Relaxed surfaces of MoC (Immm)

Miller indices refer to the conventional cell with roughly a = 2.9 Å, b = 2.8 Å, c = 80.9 Å. A slab's termination, or an adsorbate's site, needn't be the most stable one. Unless it was free, the lattice is the bulk crystal's, which may come from another functional.

A (001) slab (16 C and 16 Mo atoms), relaxed in r2SCAN:
32
Lattice="2.8256 0 0 0 2.9053 0 0 0 53.6263" pbc="T T F"
C 0 0 7.507
Mo 1.413 1.453 8.091
C 0 1.453 9.81
Mo 1.413 0 10.626
C 0 0 12.309
Mo 1.413 1.453 13.144
C 0 1.453 14.827
Mo 1.413 0 15.666
C 0 0 17.346
Mo 1.413 1.453 18.188
C 0 1.453 19.868
Mo 1.413 0 20.709
C 0 0 22.39
Mo 1.413 1.453 23.231
C 0 1.453 24.937
Mo 1.413 0 25.722
Mo 0 1.453 27.905
C 1.413 0 28.689
Mo 0 0 30.395
C 1.413 1.453 31.237
Mo 0 1.453 32.917
C 1.413 0 33.759
Mo 0 0 35.438
C 1.413 1.453 36.28
Mo 0 1.453 37.96
C 1.413 0 38.799
Mo 0 0 40.482
C 1.413 1.453 41.317
Mo 0 1.453 43
C 1.413 0 43.816
Mo 0 0 45.536
C 1.413 1.453 46.119
